Relaxed surfaces of LiNa2TaNb2O6 (P63/mmc)

Miller indices refer to the conventional cell with roughly a = 2.9 Å, c = 33.5 Å. A slab's termination, or an adsorbate's site, needn't be the most stable one. Unless it was free, the lattice is the bulk crystal's, which may come from another functional.

A (0001) slab (4 Li, 8 Na, 8 Nb, 24 O and 4 Ta atoms), relaxed in r2SCAN with the first 34 atoms held:
48
Lattice="2.934 0 0 0 5.0819 0 0 0 48.4168" pbc="T T F"
Li 0 0 12.936
Li 1.467 2.541 12.936
O 1.467 0.847 14.221
O 0 3.388 14.221
Nb 0 1.694 15.536
Nb 1.467 4.235 15.536
O 1.467 0.847 16.846
O 0 3.388 16.846
Na 0 0 18.423
Na 1.467 2.541 18.423
O 0 1.694 20
O 1.467 4.235 20
Ta 1.467 0.847 21.316
Ta 0 3.388 21.316
O 0 1.694 22.631
O 1.467 4.235 22.631
Na 0 0 24.208
Na 1.467 2.541 24.208
O 1.467 0.847 25.786
O 0 3.388 25.786
Nb 0 1.694 27.095
Nb 1.467 4.235 27.095
O 1.467 0.847 28.41
O 0 3.388 28.41
Li 0 0 29.695
Li 1.467 2.541 29.695
O 0 1.694 30.98
O 1.467 4.235 30.98
Nb 1.467 0.847 32.295
Nb 0 3.388 32.295
O 0 1.694 33.604
O 1.467 4.235 33.604
Na 0 0 35.181
Na 1.467 2.541 35.181
Na 0 0.015 7.606
O 0 1.676 9.101
O 1.467 4.252 9.059
Nb 0 3.38 10.331
Nb 1.467 0.854 10.362
O 0 1.699 11.67
O 1.467 4.227 11.654
O 1.467 0.841 36.749
O 0 3.394 36.763
Ta 0 1.686 38.054
Ta 1.467 4.242 38.083
O 1.467 0.864 39.315
O 0 3.37 39.354
Na 1.467 2.524 40.833

A (0001) slab (4 Li, 8 Na, 8 Nb, 24 O and 4 Ta atoms), relaxed in r2SCAN:
48
Lattice="2.934 0 0 0 5.0819 0 0 0 48.4168" pbc="T T F"
Li 0 5.054 7.854
O 1.467 0.802 8.704
O 0 3.43 8.783
Nb 0 1.71 10.025
Nb 1.467 4.229 10.081
O 1.467 0.864 11.349
O 0 3.379 11.377
Na 0 0.01 12.935
Na 1.467 2.539 12.944
O 0 1.696 14.517
O 1.467 4.239 14.516
Ta 1.467 0.85 15.832
Ta 0 3.391 15.831
O 0 1.697 17.147
O 1.467 4.238 17.147
Na 0 0.002 18.724
Na 1.467 2.543 18.724
O 1.467 0.848 20.3
O 0 3.389 20.3
Nb 0 1.695 21.609
Nb 1.467 4.236 21.609
O 1.467 0.848 22.924
O 0 3.389 22.924
Li 0 0 24.209
Li 1.467 2.541 24.208
O 0 1.693 25.493
O 1.467 4.234 25.493
Nb 1.467 0.846 26.807
Nb 0 3.387 26.807
O 0 1.692 28.117
O 1.467 4.233 28.117
Na 1.467 2.539 29.693
Na 0 5.08 29.693
O 1.467 0.844 31.269
O 0 3.385 31.27
Ta 0 1.691 32.584
Ta 1.467 4.231 32.585
O 1.467 0.845 33.899
O 0 3.384 33.901
Na 0 0.002 35.473
Na 1.467 2.531 35.481
O 1.467 4.243 37.04
O 0 1.676 37.068
Nb 0 3.394 38.336
Nb 1.467 0.831 38.392
O 1.467 4.193 39.634
O 0 1.739 39.713
Li 1.467 2.569 40.563

A (0001) slab (2 Li, 4 Na, 4 Nb, 12 O and 2 Ta atoms), relaxed in r2SCAN with the first 16 atoms held:
24
Lattice="2.934 0 0 -1.467 2.5409 0 0 0 46.8396" pbc="T T F"
O 0 1.694 13.235
Nb 1.467 0.847 14.545
O 0 1.694 15.86
Li 0 0 17.145
O 1.467 0.847 18.43
Nb 0 1.694 19.744
O 1.467 0.847 21.054
Na 0 0 22.631
O 0 1.694 24.208
Ta 1.467 0.847 25.524
O 0 1.694 26.84
Na 0 0 28.417
O 1.467 0.847 29.994
Nb 0 1.694 31.303
O 1.467 0.847 32.618
Li 0 0 33.903
O 1.467 0.847 7.606
Ta 0 1.694 8.75
O 1.467 0.847 10.077
Na 0 0 11.65
O 0 1.694 35.194
Nb 1.467 0.847 36.509
O 0 1.694 37.824
Na 0 0 39.414

A (10-10) slab (10 Li, 20 Na, 20 Nb, 60 O and 10 Ta atoms), relaxed in r2SCAN:
120
Lattice="2.934 0 0 0 33.5168 0 0 0 28.4516" pbc="T T F"
Ta 1.467 25.138 7.543
Nb 1.467 2.535 7.611
Nb 1.467 14.223 7.611
O 0 3.891 8.287
O 0 12.868 8.287
O 0 23.817 8.262
O 0 26.458 8.262
O 0 1.246 8.404
O 0 15.512 8.404
Na 1.467 22.099 8.942
Na 1.467 28.177 8.942
Na 1.467 5.593 8.985
Na 1.467 11.165 8.985
Li 1.467 16.799 9.36
Li 1.467 33.476 9.36
Nb 0 2.615 10.046
O 0 7.09 10.026
O 0 9.669 10.026
Nb 0 14.144 10.046
O 0 20.639 9.994
Ta 0 25.138 10.005
O 0 29.636 9.994
O 0 18.033 10.096
O 0 32.242 10.096
Ta 1.467 8.379 10.805
Nb 1.467 19.365 10.788
O 1.467 23.841 10.824
O 1.467 26.435 10.824
Nb 1.467 30.91 10.788
O 1.467 1.317 10.901
O 1.467 3.915 10.862
O 1.467 12.843 10.862
O 1.467 15.441 10.901
Na 0 22.239 11.617
Na 0 28.036 11.617
Na 0 5.504 11.652
Na 0 11.254 11.652
Li 0 16.793 11.706
Li 0 33.482 11.706
O 1.467 7.089 12.517
O 1.467 9.67 12.517
O 1.467 18.079 12.506
O 1.467 20.664 12.482
Ta 1.467 25.138 12.542
O 1.467 29.611 12.482
O 1.467 32.196 12.506
Nb 1.467 2.623 12.579
Nb 1.467 14.136 12.579
Nb 0 19.379 13.341
Nb 0 30.896 13.341
O 0 1.302 13.416
O 0 3.934 13.413
Ta 0 8.379 13.365
O 0 12.825 13.413
O 0 15.456 13.416
O 0 23.825 13.372
O 0 26.45 13.372
Li 1.467 0 14.226
Na 1.467 5.497 14.242
Na 1.467 11.261 14.242
Li 1.467 16.758 14.226
Na 1.467 22.256 14.21
Na 1.467 28.019 14.21
O 0 18.061 15.036
O 0 20.692 15.039
O 0 29.583 15.039
O 0 32.214 15.036
Nb 0 2.62 15.11
O 0 7.067 15.08
O 0 9.692 15.08
Nb 0 14.138 15.11
Ta 0 25.138 15.086
O 1.467 1.321 15.945
Ta 1.467 8.379 15.91
O 1.467 15.437 15.945
Nb 1.467 19.381 15.873
O 1.467 23.847 15.935
O 1.467 26.428 15.935
Nb 1.467 30.894 15.873
O 1.467 3.906 15.97
O 1.467 12.853 15.97
Li 0 0.035 16.746
Li 0 16.724 16.746
Na 0 5.481 16.835
Na 0 11.277 16.835
Na 0 22.263 16.799
Na 0 28.012 16.799
O 1.467 7.082 17.628
O 1.467 9.676 17.628
O 1.467 18.075 17.55
O 1.467 20.674 17.59
Ta 1.467 25.138 17.647
O 1.467 29.601 17.59
O 1.467 32.2 17.55
Nb 1.467 2.606 17.664
Nb 1.467 14.152 17.664
O 0 1.275 18.356
Ta 0 8.379 18.446
O 0 15.484 18.356
Nb 0 19.373 18.405
O 0 23.848 18.426
O 0 26.427 18.426
Nb 0 30.902 18.405
O 0 3.881 18.457
O 0 12.877 18.457
Li 1.467 0.04 19.091
Li 1.467 16.718 19.091
Na 1.467 5.34 19.509
Na 1.467 11.418 19.509
Na 1.467 22.352 19.466
Na 1.467 27.924 19.466
O 0 18.005 20.047
O 0 32.27 20.047
O 0 7.058 20.19
O 0 9.7 20.19
O 0 20.649 20.165
O 0 29.626 20.165
Nb 1.467 19.293 20.841
Nb 1.467 30.982 20.841
Ta 1.467 8.379 20.908

A (0001) slab (6 Li, 12 Na, 12 Nb, 36 O and 6 Ta atoms), relaxed in r2SCAN with the first 51 atoms held:
72
Lattice="5.0819 0 0 2.5409 4.401 0 0 0 48.4168" pbc="T T F"
Li 0 0 12.936
Li 2.541 1.467 12.936
Li 5.082 2.934 12.936
O 3.388 0 14.221
O 0.847 1.467 14.221
O 3.388 2.934 14.221
Nb 1.694 0 15.536
Nb 4.235 1.467 15.536
Nb 1.694 2.934 15.536
O 3.388 0 16.846
O 0.847 1.467 16.846
O 3.388 2.934 16.846
Na 0 0 18.423
Na 2.541 1.467 18.423
Na 5.082 2.934 18.423
O 1.694 0 20
O 4.235 1.467 20
O 1.694 2.934 20
Ta 3.388 0 21.316
Ta 0.847 1.467 21.316
Ta 3.388 2.934 21.316
O 1.694 0 22.631
O 4.235 1.467 22.631
O 1.694 2.934 22.631
Na 0 0 24.208
Na 2.541 1.467 24.208
Na 5.082 2.934 24.208
O 3.388 0 25.786
O 0.847 1.467 25.786
O 3.388 2.934 25.786
Nb 1.694 0 27.095
Nb 4.235 1.467 27.095
Nb 1.694 2.934 27.095
O 3.388 0 28.41
O 0.847 1.467 28.41
O 3.388 2.934 28.41
Li 0 0 29.695
Li 2.541 1.467 29.695
Li 5.082 2.934 29.695
O 1.694 0 30.98
O 4.235 1.467 30.98
O 1.694 2.934 30.98
Nb 3.388 0 32.295
Nb 0.847 1.467 32.295
Nb 3.388 2.934 32.295
O 1.694 0 33.604
O 4.235 1.467 33.604
O 1.694 2.934 33.604
Na 0 0 35.181
Na 2.541 1.467 35.181
Na 5.082 2.934 35.181
Na 0 0 7.552
Na 2.541 1.467 7.552
O 1.686 0.013 9.054
O 4.227 1.454 9.054
O 1.709 2.934 9.054
Nb 5.925 1.474 10.343
Nb 3.396 2.934 10.343
Nb 5.925 4.394 10.343
O 1.693 0.002 11.658
O 4.234 1.465 11.658
O 1.696 2.934 11.658
O 5.925 1.474 36.754
O 3.396 2.934 36.754
O 5.925 4.394 36.754
Ta 1.683 0.019 38.066
Ta 4.224 1.448 38.066
Ta 1.716 2.934 38.066
O 5.921 1.48 39.307
O 3.403 2.934 39.307
O 5.921 4.388 39.307
Na 5.082 2.934 40.777
